Computed properties of CsCuF5 (Immm)

This crystal was built from FrAgF5 (C2/m; itself a constructed crystal) by replacing Fr by Cs, then replacing Ag by Cu.

Method
The geometry is from PBEsol (our DFT code, 420 eV cutoff) under symmetry constraints. Values from the hybrid HSE06 (our DFT code) and the machine-learned potential PET-MAD-S 1.6 follow a separate relaxation.

Computing times, on virtual CPUs of a shared AMD EPYC server
Method | k-points | One run
PBEsol (our DFT code) | 11×11×7 | 86 s on 1 CPU
MS1 (VASP) | 11×11×7 | not given
r2SCAN (our DFT code) | 11×11×7 | 74 s on 1 CPU
HSE06 (our DFT code) | 9×9×6 | 96 s on 6 CPUs
HISS (our DFT code) | 9×9×6 | 82 s on 6 CPUs
HSE06 (VASP) | 10×10×6 | not given
PET-MAD-S 1.6 | n/a | under 1 s on 1 CPU
PBEsol+DMFT (w2dynamics) | 10×10×10 | not given
One run is the wall time to compute the 7-atom cell from scratch, at fixed geometry with those k-points, plus any analysis of its bands, orbitals and charges, which differs between methods. HSE06 (VASP) takes its exact exchange from every second k-point along each axis. DMFT's k-points and times are for primitive cells, which can have fewer atoms, and one run covers its bands and all the iterations of its loop.

HSE06 tends to make a metal's bands too wide and its moments too large, so a GGA is often nearer to measurement. The density of states is a broadened average over interpolated bands, and can be 20% or more from the value at the Fermi level itself.

Structure
The crystal is orthorhombic (Immm). Its primitive cell in POSCAR format:
CsCuF5
1.0
-4.2438 -3.4056 -1.9683
-4.2438 -3.4056 1.9683
-0.0227 6.7826 0
F Cu Cs
5 1 1
Direct
0 0 0.5
0.3544 0.3544 0.5399
0.6456 0.6456 0.4601
0.3544 0.3544 0.1688
0.6456 0.6456 0.8312
0.5 0.5 0.5
0 0 0

Properties
Formation energy (eV/atom): PBEsol gives −1.700, HSE06 gives −1.601, PET-MAD-S 1.6 gives −1.913
Volume per atom (Å³): PBEsol gives 16.23, HSE06 gives 17.12, PET-MAD-S 1.6 gives 16.14
Bulk modulus (GPa): PBEsol gives 25, PET-MAD-S 1.6 gives 27
Density of states at E_F (states/eV per atom): PBEsol gives 0.10, HSE06 gives 0.07
Shear modulus (GPa): PBEsol gives 12, PET-MAD-S 1.6 gives 13

It has no band gap in PBEsol, and the states at the Fermi level are mainly F p and Cu d. It has none in HSE06 or HISS either. Local-orbital vdW-DF in the program SIESTA disagrees on the density of states at E_F, giving 0.51 states/eV per atom. Dynamical mean-field theory (PBEsol+DMFT in w2dynamics; U = 9.4 eV and J = 0.98 eV on Cu d; a static U of 12 eV on F p) describes the paramagnet at 600 K. Such results depend on U and J, and some true Mott insulators stay metals. The paramagnet is a Fermi liquid. It has a mass enhancement of 1.6 and no large unscreened d moment.

Stability
At 0 K, PBEsol finds no imaginary vibration at the zone centre, though PET-MAD-S 1.6 finds it unstable, with imaginary vibration in a supercell of 56 atoms (down to 30i cm⁻¹).